Relaxed structures: I4/m Hf5Te4(110) on Im-3m K(100)

4 cells of Hf5Te4(110) on 4 of K(100), with [001] along [01-1]; the film is strained by −0.5% and −0.6% in the plane and +0.5% along its normal. The learned potential PET-MAD placed the film on the substrate, for up to three pairs of terminations. DFT then relaxed up to 6 Å on each side of the interface, with the rest of the substrate held and the rest of the film rigid, and the same atoms of each slab alone.

The interface (40 Hf, 20 K and 32 Te atoms), relaxed in r2SCAN+rVV10:
92
Lattice="5.304 5.304 0 -10.608 10.608 0 0 0 38.4" pbc="T T F"
K -5.303 5.303 6.555
K 0.001 5.303 6.555
K -10.607 10.607 6.555
K -5.303 10.607 6.555
K -2.651 7.951 9.205
K 2.653 7.951 9.205
K -7.955 13.255 9.205
K -2.651 13.255 9.205
K 0 0 11.853
K -5.304 5.304 11.853
K 0 5.304 11.853
K -5.304 10.608 11.853
K 2.598 7.711 14.287
K -7.713 8.011 14.269
K 2.73 3.05 14.524
K -3.038 7.894 14.507
K -0.214 10.011 16.487
K -9.991 10.825 16.488
K -0.789 5.13 16.929
K -5.121 11.404 16.928
Te -0.887 2.234 19.138
Te -2.22 11.511 19.139
Te 1.639 5.034 19.251
Te -5.017 8.982 19.253
Hf 2.015 2.216 19.574
Hf 4.426 4.65 19.642
Hf -4.637 6.195 19.646
Hf -2.199 8.61 19.577
Te 0.694 8.611 19.891
Te -8.596 9.931 19.89
Te -1.883 5.863 20.088
Te -5.846 12.506 20.088
Hf 2.526 6.853 21.331
Hf -6.838 8.099 21.332
Hf -0.155 4.079 21.368
Hf -4.064 10.778 21.369
Hf 0.278 1.075 21.803
Hf -1.059 10.346 21.804
Hf 2.914 3.718 21.852
Hf -3.702 7.71 21.853
Hf -3.341 4.601 22.205
Hf -0.614 7.344 22.201
Hf -7.328 11.238 22.201
Hf -4.585 13.966 22.205
Te 1.144 5.516 23.526
Te -5.501 9.479 23.526
Te -1.516 2.846 23.581
Te -2.831 12.14 23.582
Hf 1.293 2.7 24.238
Hf 3.945 5.352 24.238
Hf -5.337 6.678 24.238
Hf -2.685 9.33 24.238
Te -2.454 6.449 24.333
Te 0.198 9.101 24.333
Te -9.084 10.428 24.333
Te -6.432 13.079 24.333
Te 0.35 3.636 26.812
Te 3.002 6.288 26.812
Te -6.28 7.614 26.812
Te -3.628 10.266 26.812
Hf 0.58 0.756 26.91
Hf 3.232 3.408 26.91
Hf -3.398 7.386 26.91
Hf -0.746 10.038 26.91
Te -3.254 4.579 27.592
Te -0.602 7.231 27.592
Te -7.232 11.209 27.592
Te -4.58 13.861 27.592
Hf -1.439 2.769 28.953
Hf 1.213 5.421 28.953
Hf -5.417 9.399 28.953
Hf -2.765 12.051 28.953
Hf 1.6 2.384 29.309
Hf 4.252 5.036 29.309
Hf -5.03 6.362 29.309
Hf -2.378 9.014 29.309
Hf -1.988 5.97 29.817
Hf 0.664 8.622 29.817
Hf -8.618 9.948 29.817
Hf -5.966 12.6 29.817
Te -0.208 4.19 31.214
Te 2.444 6.842 31.214
Te -6.838 8.168 31.214
Te -4.186 10.82 31.214
Hf -0.028 1.358 31.516
Hf 2.624 4.01 31.516
Hf -4.006 7.988 31.516
Hf -1.354 10.64 31.516
Te -3.827 5.157 31.933
Te -1.175 7.809 31.933
Te -7.805 11.787 31.933
Te -5.153 14.439 31.933

The strained slab of I4/m Hf5Te4(110) alone (40 Hf and 32 Te atoms), relaxed in r2SCAN+rVV10:
72
Lattice="5.304 5.304 0 -10.608 10.608 0 0 0 25.92" pbc="T T F"
Te -0.953 2.296 6.613
Te 1.7 4.948 6.613
Te -4.931 8.926 6.613
Te -2.278 11.578 6.613
Hf 1.891 2.103 7.014
Hf 4.544 4.757 7.013
Hf -4.738 6.082 7.014
Hf -2.087 8.733 7.014
Te -1.922 5.918 7.327
Te 0.729 8.57 7.326
Te -8.553 9.896 7.326
Te -5.901 12.549 7.326
Hf -0.17 4.166 8.738
Hf 2.481 6.818 8.738
Hf -6.801 8.144 8.739
Hf -4.149 10.796 8.738
Hf 0.26 1.083 9.219
Hf 2.913 3.735 9.219
Hf -3.718 7.713 9.219
Hf -1.066 10.365 9.219
Hf -3.321 4.665 9.563
Hf -0.669 7.317 9.564
Hf -7.299 11.295 9.563
Hf -4.647 13.947 9.564
Te -1.53 2.873 10.934
Te 1.122 5.525 10.935
Te -5.508 9.503 10.934
Te -2.856 12.155 10.935
Hf 1.275 2.72 11.622
Hf 3.927 5.372 11.622
Hf -5.355 6.698 11.622
Hf -2.703 9.35 11.622
Te -2.472 6.469 11.718
Te 0.18 9.121 11.718
Te -9.102 10.447 11.718
Te -6.45 13.099 11.718
Te 0.332 3.655 14.197
Te 2.984 6.307 14.197
Te -6.298 7.633 14.197
Te -3.646 10.285 14.197
Hf 0.562 0.776 14.294
Hf 3.214 3.428 14.294
Hf -3.416 7.406 14.294
Hf -0.764 10.058 14.294
Te -3.272 4.598 14.976
Te -0.62 7.25 14.976
Te -7.25 11.229 14.976
Te -4.598 13.88 14.976
Hf -1.457 2.789 16.337
Hf 1.195 5.441 16.337
Hf -5.435 9.419 16.337
Hf -2.783 12.071 16.337
Hf 1.582 2.404 16.694
Hf 4.234 5.056 16.694
Hf -5.048 6.382 16.694
Hf -2.396 9.034 16.694
Hf -2.006 5.989 17.201
Hf 0.646 8.641 17.201
Hf -8.636 9.967 17.201
Hf -5.984 12.619 17.201
Te -0.226 4.209 18.599
Te 2.426 6.861 18.599
Te -6.856 8.187 18.599
Te -4.204 10.839 18.599
Hf -0.046 1.378 18.9
Hf 2.606 4.03 18.9
Hf -4.024 8.008 18.9
Hf -1.372 10.66 18.9
Te -3.845 5.176 19.318
Te -1.193 7.828 19.318
Te -7.823 11.806 19.318
Te -5.171 14.458 19.318
